Relaxed structures: Fd-3m MgAl2O4(111) on Pbcm CaNb2O4(010)

2 cells of MgAl2O4(111) on 2 of CaNb2O4(010), with [1-10] along [001]; the film is strained by +2.3% and +2.3% in the plane and −0.9% along its normal. The learned potential PET-MAD placed the film on the substrate, for up to three pairs of terminations. DFT then relaxed up to 6 Å on each side of the interface, with the rest of the substrate held and the rest of the film rigid, and the same atoms of each slab alone.

The interface (32 Al, 16 Ca, 16 Mg, 32 Nb and 128 O atoms), relaxed in r2SCAN+rVV10:
224
Lattice="0 5.8308 0 -10.097 0 0 0 0 56" pbc="T T F"
Ca -9.211 4.374 7.18
Ca -4.162 4.374 7.18
O -10.051 0.006 8.541
O -5.003 0.006 8.541
O -10.049 2.904 8.54
O -5 2.904 8.54
O -7.516 4.37 8.525
O -2.467 4.37 8.525
O -7.547 1.453 8.609
O -2.498 1.453 8.609
Nb -5.87 1.455 9.829
Nb -0.821 1.455 9.829
Nb -5.856 4.37 9.821
Nb -0.808 4.37 9.821
Nb -8.359 0.007 9.86
Nb -3.31 0.007 9.86
Nb -8.358 2.902 9.859
Nb -3.309 2.902 9.859
O -7.525 4.371 11.129
O -2.476 4.371 11.129
O -7.506 1.455 11.151
O -2.458 1.455 11.151
O -10.072 2.923 11.171
O -5.024 2.923 11.171
O -10.074 5.822 11.172
O -5.026 5.822 11.172
Ca -9.131 1.458 12.758
Ca -4.082 1.458 12.758
Ca -6.015 4.373 12.844
Ca -0.966 4.373 12.844
O -5.087 0.027 14.437
O -0.039 0.027 14.437
O -5.087 2.888 14.437
O -0.039 2.888 14.437
O -7.64 1.458 14.505
O -2.592 1.458 14.505
O -7.61 4.373 14.462
O -2.561 4.373 14.462
Nb -9.293 4.373 15.726
Nb -4.245 4.373 15.726
Nb -6.786 0 15.771
Nb -1.738 0 15.771
Nb -9.293 1.458 15.815
Nb -4.245 1.458 15.815
Nb -6.786 2.915 15.771
Nb -1.738 2.915 15.771
O -7.64 4.373 17.037
O -2.592 4.373 17.037
O -7.61 1.458 17.079
O -2.561 1.458 17.079
O -5.087 2.942 17.104
O -0.039 2.942 17.104
O -5.087 5.804 17.104
O -0.039 5.804 17.104
Ca -6.015 1.458 18.698
Ca -0.966 1.458 18.698
Ca -9.131 4.373 18.784
Ca -4.082 4.373 18.784
O -10.058 0.027 20.377
O -5.01 0.027 20.377
O -7.505 1.458 20.444
O -2.457 1.458 20.444
O -10.058 2.888 20.377
O -5.01 2.888 20.377
O -7.536 4.373 20.402
O -2.487 4.373 20.402
Nb -8.359 0 21.711
Nb -3.311 0 21.711
Nb -8.359 2.915 21.711
Nb -3.311 2.915 21.711
Nb -5.852 4.373 21.666
Nb -0.804 4.373 21.666
Nb -5.852 1.458 21.755
Nb -0.804 1.458 21.755
O -7.536 1.458 23.019
O -2.487 1.458 23.019
O -10.058 2.942 23.044
O -5.01 2.942 23.044
O -7.505 4.373 22.977
O -2.457 4.373 22.977
O -10.058 5.804 23.044
O -5.01 5.804 23.044
Ca -9.131 1.458 24.638
Ca -4.082 1.458 24.638
Ca -6.015 4.373 24.723
Ca -0.966 4.373 24.723
O -5.054 0.015 26.289
O -7.619 1.458 26.3
O -5.054 2.901 26.289
O -0.074 2.919 26.308
O -7.631 4.373 26.318
O -0.074 5.826 26.308
O -2.575 1.457 26.432
O -2.543 4.372 26.436
Nb -9.318 1.457 27.574
Nb -6.782 2.926 27.585
Nb -4.255 4.374 27.63
Nb -6.782 5.821 27.586
Nb -1.733 0.007 27.733
Nb -4.231 1.458 27.686
Nb -1.733 2.907 27.733
Nb -9.294 4.372 27.654
O -7.646 1.458 28.827
O -0.005 0.031 28.896
O -0.004 2.882 28.896
O -5.097 2.951 28.927
O -5.1 5.798 28.928
O -7.582 4.372 28.957
O -2.543 1.456 29.059
O -2.734 4.371 29.126
Ca -6.019 1.466 30.274
Ca -9.186 1.452 30.488
Al -3.69 4.361 30.73
Mg -2.165 1.445 31.133
Mg -7.272 4.367 31.126
O -5.29 4.354 31.65
O -3.056 3.056 31.806
O -3.058 5.665 31.808
O -7.99 0.132 31.927
O -7.983 2.764 31.925
O -0.4 4.36 32.048
O -0.46 1.447 32.109
O -5.388 1.441 32.192
Al -4.605 0.007 33.047
Al -9.707 2.927 33.007
Al -4.607 2.882 33.044
Al -2.013 4.361 32.979
Al -9.707 5.796 33.005
Al -7.185 1.446 33.067
O -3.796 4.36 33.893
O -8.835 1.447 33.975
O -6.184 0.137 34.124
O -3.92 1.446 34.128
O -6.184 2.752 34.122
O -1.191 3.094 34.128
O -9.033 4.362 34.119
O -1.191 5.628 34.127
Mg -2.047 1.446 34.712
Mg -7.166 4.36 34.709
Al -5.451 1.446 35.346
Al -0.422 4.362 35.335
Mg -8.83 1.446 35.938
Mg -3.771 4.361 35.907
O -4.715 0.152 36.54
O -6.951 1.448 36.539
O -4.717 2.74 36.539
O -9.763 3.067 36.54
O -1.903 4.363 36.539
O -9.765 5.656 36.539
O -2.096 1.446 36.651
O -7.145 4.362 36.651
Al -3.779 1.446 37.627
Al -6.301 2.905 37.627
Al -1.255 2.904 37.626
Al -8.827 4.361 37.627
Al -6.303 5.819 37.626
Al -1.253 5.82 37.627
O -5.461 1.446 38.602
O -0.412 4.361 38.602
O -2.839 0.152 38.714
O -0.605 1.446 38.714
O -2.841 2.741 38.713
O -7.887 3.068 38.714
O -5.653 4.362 38.714
O -7.89 5.656 38.713
Mg -8.826 1.447 39.324
Mg -3.778 4.362 39.324
Al -2.095 1.447 39.933
Al -7.143 4.362 39.933
Mg -5.46 1.446 40.542
Mg -0.412 4.362 40.542
O -1.349 0.152 41.153
O -3.585 1.448 41.152
O -1.351 2.74 41.152
O -6.398 3.067 41.153
O -8.634 4.363 41.152
O -6.4 5.656 41.152
O -8.828 1.446 41.264
O -3.779 4.362 41.264
Al -0.413 1.446 42.24
Al -7.986 2.904 42.239
Al -2.936 2.905 42.24
Al -5.462 4.361 42.24
Al -7.984 5.82 42.24
Al -2.938 5.819 42.239
O -2.095 1.446 43.215
O -7.144 4.361 43.215
O -9.57 0.152 43.327
O -7.336 1.446 43.327
O -9.573 2.741 43.326
O -4.522 3.068 43.327
O -2.288 4.362 43.327
O -4.524 5.656 43.326
Mg -5.463 1.446 44.018
Mg -0.41 4.362 43.973
Al -3.747 4.364 44.53
Al -8.847 1.446 44.555
Mg -7.2 4.36 45.133
Mg -2.043 1.449 45.183
O -8.028 0.159 45.724
O -0.181 1.446 45.735
O -8.027 2.73 45.725
O -3.09 3.044 45.717
O -3.091 5.686 45.713
O -5.337 4.364 45.797
O -0.453 4.36 45.878
O -5.468 1.45 46.079
Al -7.303 1.443 46.799
Al -4.546 3 46.832
Al -4.542 5.731 46.831
Al -9.73 2.913 46.963
Al -2.035 4.359 46.995
Al -9.73 5.807 46.962
O -8.813 1.445 47.807
O -1.237 2.976 47.833
O -8.963 4.361 47.794
O -3.781 4.363 47.802
O -1.236 5.742 47.833
O -3.896 1.441 48.14
O -6.209 0.093 48.162
O -6.2 2.811 48.174
Mg -7.256 4.365 48.372
Mg -1.994 1.443 48.474
Al -5.449 1.448 48.848

The strained slab of Fd-3m MgAl2O4(111) alone (32 Al, 16 Mg and 64 O atoms), relaxed in r2SCAN+rVV10:
112
Lattice="0 5.8308 0 -10.097 0 0 0 0 32" pbc="T T F"
Al -8.812 1.522 7.156
Mg -2.181 1.52 7.483
Mg -6.986 4.437 7.525
O -8.062 0.137 7.72
O -8.067 2.911 7.717
O -0.279 1.519 7.79
O -5.461 1.52 8.11
O -2.935 3.058 8.091
O -5.298 4.435 8.142
O -0.389 4.437 8.117
O -2.936 5.813 8.09
Al -2.138 4.436 8.94
Al -4.534 0.048 8.977
Al -4.534 2.991 8.977
Al -9.724 3.085 9.103
Al -9.726 5.79 9.102
Al -6.933 1.519 9.157
O -8.776 1.522 9.815
O -8.913 4.438 10.122
O -3.709 4.436 10.059
O -6.223 0.231 10.21
O -3.984 1.52 10.19
O -6.223 2.809 10.208
O -1.072 3.117 10.213
O -1.073 5.757 10.213
Mg -2.122 1.521 10.764
Mg -7.054 4.435 10.81
Al -5.402 1.521 11.394
Al -0.417 4.437 11.415
Mg -8.788 1.521 11.928
Mg -3.746 4.436 11.973
O -4.681 0.227 12.611
O -6.918 1.523 12.61
O -4.684 2.816 12.609
O -9.73 3.142 12.611
O -1.869 4.438 12.61
O -9.732 5.731 12.609
O -2.063 1.522 12.722
O -7.111 4.437 12.722
Al -6.27 0.064 13.696
Al -1.219 0.065 13.697
Al -3.745 1.521 13.697
Al -6.268 2.98 13.697
Al -1.222 2.979 13.696
Al -8.794 4.436 13.697
O -5.427 1.521 14.673
O -0.379 4.436 14.673
O -2.805 0.228 14.785
O -0.571 1.522 14.784
O -2.808 2.816 14.784
O -7.854 3.143 14.785
O -5.62 4.437 14.784
O -7.857 5.731 14.784
Mg -8.793 1.522 15.395
Mg -3.744 4.437 15.395
Al -2.062 1.522 16.003
Al -7.11 4.437 16.003
Mg -5.427 1.522 16.612
Mg -0.378 4.437 16.612
O -1.316 0.227 17.224
O -3.552 1.523 17.223
O -1.318 2.816 17.222
O -6.364 3.142 17.224
O -8.6 4.438 17.223
O -6.366 5.731 17.222
O -8.794 1.522 17.334
O -3.746 4.437 17.334
Al -7.951 0.065 18.31
Al -2.905 0.064 18.309
Al -0.38 1.521 18.31
Al -7.953 2.979 18.309
Al -2.902 2.98 18.31
Al -5.428 4.436 18.31
O -2.062 1.521 19.285
O -7.11 4.436 19.285
O -9.537 0.228 19.398
O -7.303 1.522 19.397
O -9.54 2.816 19.396
O -4.488 3.143 19.398
O -2.254 4.437 19.397
O -4.491 5.731 19.396
Mg -5.426 1.521 20.044
Mg -0.382 4.437 20.089
Al -8.762 1.523 20.601
Al -3.765 4.437 20.626
Mg -2.118 1.52 21.203
Mg -7.059 4.439 21.254
O -8.105 0.203 21.788
O -8.107 2.846 21.784
O -2.946 3.15 21.795
O -5.196 4.436 21.806
O -2.945 5.72 21.796
O -5.468 1.519 21.949
O -0.256 1.524 21.867
O -0.387 4.441 22.149
Al -9.561 0.16 22.902
Al -9.557 2.89 22.901
Al -2.221 4.433 22.87
Al -4.648 0.073 23.033
Al -4.648 2.967 23.032
Al -7.05 1.519 23.065
O -6.252 0.136 23.903
O -8.796 1.523 23.872
O -3.881 1.52 23.864
O -6.251 2.901 23.903
O -3.731 4.436 23.877
O -1.127 3.084 24.233
O -8.911 4.432 24.21
O -1.119 5.801 24.244
Mg -2.174 1.525 24.443
Mg -7.009 4.433 24.544
Al -0.367 4.438 24.919

The interface (32 Al, 16 Ca, 16 Mg, 32 Nb and 128 O atoms), relaxed in r2SCAN+rVV10:
224
Lattice="0 5.8308 0 -10.097 0 0 0 0 56" pbc="T T F"
Ca -5.861 1.464 7.115
Ca -0.813 1.464 7.115
O -10.082 0.055 8.628
O -5.033 0.055 8.628
O -7.5 1.456 8.621
O -2.452 1.456 8.621
O -10.079 2.857 8.631
O -5.031 2.857 8.631
O -7.522 4.369 8.62
O -2.473 4.369 8.62
Nb -5.858 4.371 9.845
Nb -0.809 4.371 9.845
Nb -8.366 2.927 9.879
Nb -3.318 2.927 9.879
Nb -8.366 5.815 9.878
Nb -3.317 5.815 9.878
Nb -5.865 1.456 10.002
Nb -0.817 1.456 10.002
O -7.565 1.456 11.205
O -2.516 1.456 11.205
O -10.054 2.955 11.246
O -5.005 2.955 11.246
O -7.514 4.372 11.152
O -2.466 4.372 11.152
O -10.053 5.791 11.245
O -5.004 5.791 11.245
Ca -9.131 1.458 12.822
Ca -4.082 1.458 12.822
Ca -6.015 4.373 12.908
Ca -0.966 4.373 12.908
O -5.087 0.027 14.501
O -0.039 0.027 14.501
O -5.087 2.888 14.501
O -0.039 2.888 14.501
O -7.61 4.373 14.526
O -2.561 4.373 14.526
O -7.64 1.458 14.569
O -2.592 1.458 14.569
Nb -6.786 0 15.835
Nb -1.738 0 15.835
Nb -6.786 2.915 15.835
Nb -1.738 2.915 15.835
Nb -9.293 4.373 15.79
Nb -4.245 4.373 15.79
Nb -9.293 1.458 15.88
Nb -4.245 1.458 15.88
O -7.61 1.458 17.144
O -2.561 1.458 17.144
O -7.64 4.373 17.101
O -2.592 4.373 17.101
O -5.087 2.942 17.168
O -0.039 2.942 17.168
O -5.087 5.804 17.168
O -0.039 5.804 17.168
Ca -6.015 1.458 18.762
Ca -0.966 1.458 18.762
Ca -9.131 4.373 18.848
Ca -4.082 4.373 18.848
O -10.058 0.027 20.441
O -5.01 0.027 20.441
O -10.058 2.888 20.441
O -5.01 2.888 20.441
O -7.505 1.458 20.509
O -2.457 1.458 20.509
O -7.536 4.373 20.466
O -2.487 4.373 20.466
Nb -5.852 4.373 21.73
Nb -0.804 4.373 21.73
Nb -8.359 0 21.775
Nb -3.311 0 21.775
Nb -5.852 1.458 21.819
Nb -0.804 1.458 21.819
Nb -8.359 2.915 21.775
Nb -3.311 2.915 21.775
O -7.505 4.373 23.041
O -2.457 4.373 23.041
O -7.536 1.458 23.084
O -2.487 1.458 23.084
O -10.058 2.942 23.108
O -5.01 2.942 23.108
O -10.058 5.804 23.108
O -5.01 5.804 23.108
Ca -9.131 1.458 24.702
Ca -4.082 1.458 24.702
Ca -6.015 4.373 24.788
Ca -0.966 4.373 24.788
O -0.025 0.028 26.347
O -0.023 2.904 26.347
O -2.578 4.384 26.326
O -5.147 0.056 26.368
O -2.628 1.469 26.411
O -5.145 2.88 26.369
O -7.66 1.47 26.523
O -7.604 4.385 26.469
Nb -1.753 0.029 27.64
Nb -1.753 2.907 27.639
Nb -4.274 4.385 27.582
Nb -9.345 1.467 27.741
Nb -9.287 4.384 27.7
Nb -6.802 0.012 27.79
Nb -4.279 1.47 27.764
Nb -6.801 2.929 27.793
O -2.612 4.384 28.859
O -0.084 0.01 28.978
O -2.542 1.471 29.036
O -0.078 2.922 28.977
O -5.071 2.991 28.955
O -5.074 5.783 28.954
O -7.612 4.388 29.105
O -7.79 1.475 29.205
Ca -1 4.37 30.346
Ca -4.112 4.399 30.532
Al -8.665 1.503 30.828
Mg -2.161 1.489 31.184
Mg -7.163 4.421 31.182
O -0.172 1.516 31.717
O -8.029 0.201 31.89
O -8.028 2.811 31.885
O -2.861 3.106 31.97
O -2.878 5.721 31.975
O -5.38 1.507 32.108
O -5.454 4.419 32.174
O -0.259 4.429 32.237
Al -9.585 0.027 33.109
Al -4.59 0.068 33.06
Al -6.99 1.506 33.051
Al -4.592 2.941 33.067
Al -9.586 2.99 33.106
Al -2.068 4.421 33.126
O -8.78 1.509 33.96
O -3.718 4.416 34.031
O -6.165 0.239 34.192
O -3.911 1.505 34.175
O -6.165 2.773 34.194
O -1.068 3.119 34.178
O -8.902 4.423 34.192
O -1.07 5.728 34.178
Mg -2.046 1.508 34.769
Mg -7.026 4.422 34.771
Al -5.397 1.506 35.398
Al -0.333 4.423 35.407
Mg -8.748 1.508 35.971
Mg -3.711 4.422 35.996
O -4.644 0.213 36.601
O -6.88 1.509 36.6
O -4.646 2.802 36.6
O -9.692 3.128 36.601
O -1.832 4.425 36.6
O -9.695 5.717 36.6
O -2.025 1.508 36.712
O -7.074 4.423 36.712
Al -6.233 0.05 37.687
Al -1.182 0.051 37.688
Al -3.708 1.507 37.688
Al -6.23 2.966 37.688
Al -1.184 2.965 37.687
Al -8.757 4.422 37.688
O -5.39 1.507 38.663
O -0.341 4.422 38.663
O -2.768 0.214 38.775
O -0.534 1.508 38.775
O -2.771 2.802 38.774
O -7.816 3.129 38.775
O -5.583 4.423 38.775
O -7.819 5.718 38.774
Mg -8.755 1.508 39.385
Mg -3.707 4.423 39.385
Al -2.024 1.508 39.994
Al -7.073 4.423 39.994
Mg -5.389 1.508 40.602
Mg -0.341 4.423 40.602
O -1.278 0.213 41.214
O -3.515 1.509 41.213
O -1.28 2.802 41.212
O -6.327 3.128 41.214
O -8.563 4.425 41.213
O -6.329 5.717 41.212
O -8.757 1.508 41.325
O -3.708 4.423 41.325
Al -2.867 0.05 42.299
Al -7.913 0.051 42.3
Al -0.342 1.507 42.3
Al -7.915 2.965 42.299
Al -2.865 2.966 42.3
Al -5.391 4.422 42.3
O -2.024 1.507 43.276
O -7.073 4.422 43.276
O -9.499 0.214 43.388
O -7.265 1.508 43.387
O -9.502 2.802 43.387
O -4.451 3.129 43.388
O -2.217 4.423 43.387
O -4.454 5.718 43.387
Mg -5.388 1.508 44.034
Mg -0.344 4.423 44.079
Al -8.724 1.509 44.591
Al -3.728 4.423 44.616
Mg -2.08 1.506 45.194
Mg -7.021 4.426 45.244
O -8.068 0.19 45.778
O -8.069 2.832 45.774
O -2.908 3.136 45.785
O -5.159 4.423 45.796
O -2.907 5.706 45.786
O -5.431 1.505 45.939
O -0.218 1.51 45.858
O -0.349 4.427 46.14
Al -9.523 0.146 46.892
Al -9.519 2.877 46.892
Al -2.184 4.419 46.86
Al -4.61 0.059 47.023
Al -4.611 2.953 47.023
Al -7.013 1.505 47.056
O -6.215 0.122 47.894
O -8.759 1.509 47.863
O -3.844 1.506 47.855
O -6.213 2.887 47.894
O -3.694 4.422 47.868
O -1.09 3.07 48.223
O -8.873 4.418 48.201
O -1.081 5.788 48.234
Mg -2.136 1.511 48.433
Mg -6.972 4.419 48.534
Al -0.33 4.424 48.909
